Relaxed structures from a DFT study of N on O's site next to Si on Zr's site in ZrO2 (P21/c); on the O site with 3 Zr at 2.05 to 2.16 Å

They can include metastable forms, forms that only their symmetry keeps from distorting, and reference structures, such as a clean host or a free molecule. Many lattices were held, and may come from another functional. Learned potentials proposed many of the starting structures, and made any amorphous part.

A supercell with the defect (1 N, 95 O, 1 Si and 47 Zr atoms, charge +3), relaxed in r2SCAN:
144
Lattice="-4.2917 -10.4497 -5.2508 4.2917 -10.4497 5.2508 -11.1685 5.2249 5.2802" pbc="T T T"
Zr -3.387 -10.213 -3.739
O -4.961 -9.109 -2.764
O -4.483 -11.811 -2.543
O -4.488 -6.537 -2.487
O -7.767 -9.586 -1.879
O -2.619 -14.804 -1.806
O -2.635 -9.544 -1.849
O -2.472 -4.17 -1.686
Zr -6.048 -10.668 -1.544
Zr -6.113 -5.478 -1.521
Zr -3.815 -13.293 -1.094
Zr -8.994 -8.084 -1.105
Zr -3.807 -8.046 -1.103
O -2.077 -17.437 -0.819
O -2.107 -12.169 -0.799
O -7.256 -12.139 -0.804
O -7.285 -6.964 -0.802
O -2.097 -6.919 -0.767
N -2.83 -3.134 -0.794
O -12.455 -6.894 -0.748
O -5.379 -3.847 -0.199
O -0.189 -19.581 -0.131
O -5.385 -14.424 -0.116
O -0.26 -14.393 -0.056
O -10.57 -9.176 -0.091
O -5.395 -9.183 -0.139
O -0.236 -9.181 -0.106
O -0.203 -3.97 -0.106
O -10.564 -3.938 -0.089
O -0.023 -1.272 0.002
O -4.916 -11.723 0.101
O -10.084 -6.504 0.139
O -4.969 -6.469 0.118
O -2.9 -3.695 0.545
O -3.063 -13.953 0.813
O -8.201 -8.777 0.769
O -3.062 -8.724 0.787
O -13.346 -3.486 0.841
O -8.209 -3.538 0.799
Zr -1.329 -18.06 1.101
Zr -6.489 -12.833 1.101
Zr -1.38 -12.834 1.088
Zr -11.652 -7.615 1.144
Zr -6.528 -7.635 1.107
Zr -1.338 -7.637 1.113
Zr -1.281 -2.475 1.15
Zr -6.553 -2.404 1.144
Zr -11.642 -2.367 1.154
Zr -4.275 -15.462 1.53
Zr -9.41 -10.231 1.55
Zr -4.277 -10.221 1.5
Zr -4.285 -5.07 1.53
Zr -9.428 -5.017 1.543
Zr 0.945 -5.027 1.536
Zr -4.233 0.185 1.512
Zr 0.896 -15.433 1.565
Zr 0.918 -10.256 1.554
O -2.549 -0.994 1.713
O -2.515 -16.54 1.819
O -2.527 -11.292 1.806
O -7.714 -11.381 1.869
O -7.719 -6.159 1.864
O -2.569 -6.157 1.854
O -12.872 -6.116 1.853
O -7.698 -0.893 1.85
O -5.831 -14.325 2.519
O -5.839 -9.094 2.508
O -0.639 -9.146 2.526
O -10.983 -3.885 2.544
O -5.821 -3.908 2.477
O -0.65 -3.899 2.512
O -5.819 1.326 2.521
O -10.987 -9.114 2.56
O -0.614 -14.246 2.672
O -5.345 -11.775 2.745
O -5.345 -6.544 2.745
O -5.351 -1.348 2.714
O -5.353 -17.017 2.761
O -10.496 -11.803 2.766
O -10.528 -6.565 2.792
O -0.21 -6.584 2.755
O -10.478 -1.357 2.776
O -0.299 -11.913 2.866
O -3.406 -4.22 3.272
O -3.493 -14.772 3.424
O -8.625 -14.736 3.413
O -8.622 -9.51 3.427
O -3.508 -9.514 3.406
O -8.626 -4.317 3.427
O -8.625 0.909 3.444
O 1.652 -9.675 3.52
Zr -6.915 -10.648 3.74
Zr -1.852 -10.612 3.727
Zr -1.769 -5.462 3.731
Zr -6.918 -0.215 3.747
Zr -6.924 -15.886 3.758
Zr -12.059 -10.666 3.773
Zr -12.085 -5.432 3.764
Zr -6.94 -5.447 3.75
Zr -11.973 -0.261 3.809
Si -0.259 -13.145 4.056
Zr -4.663 -2.825 4.127
Zr -4.708 -13.278 4.153
Zr -9.78 -13.235 4.185
Zr -9.842 -8.058 4.203
Zr 0.482 -8.068 4.176
Zr -4.702 -8.031 4.166
Zr -9.828 -2.864 4.184
Zr -9.816 2.392 4.154
O -2.971 -12.165 4.461
O -8.127 -12.101 4.538
O -8.167 -6.888 4.548
O -2.993 -6.899 4.49
O -8.125 -1.721 4.489
O -6.23 -3.948 5.126
O -6.258 -9.162 5.15
O -1.094 -9.244 5.161
O -0.579 -11.896 5.27
O -10.918 -11.67 5.424
O -5.773 -11.711 5.39
O -5.791 -6.495 5.376
O -0.619 -6.534 5.379
O -10.903 -1.295 5.417
O -5.767 -1.268 5.368
O -10.95 -6.492 5.458
O -3.902 -8.744 6.043
O -3.867 -3.55 5.984
O -9.059 -8.767 6.083
O 1.24 -8.729 6.071
O -9.035 -3.583 6.104
O -9.089 1.746 6.088
Zr -7.334 -2.38 6.349
Zr -7.351 -7.632 6.395
Zr -2.196 -7.627 6.379
Zr -5.108 -10.218 6.779
Zr -5.062 -5.014 6.755
O -3.391 -6.137 7.112
O -8.528 -0.903 7.107
O -8.575 -11.299 7.2
O -8.617 -6.252 7.279
O -6.665 -9.114 7.789
O -6.681 -3.899 7.763
O -6.175 -6.554 7.986
Zr -7.668 -5.299 8.907
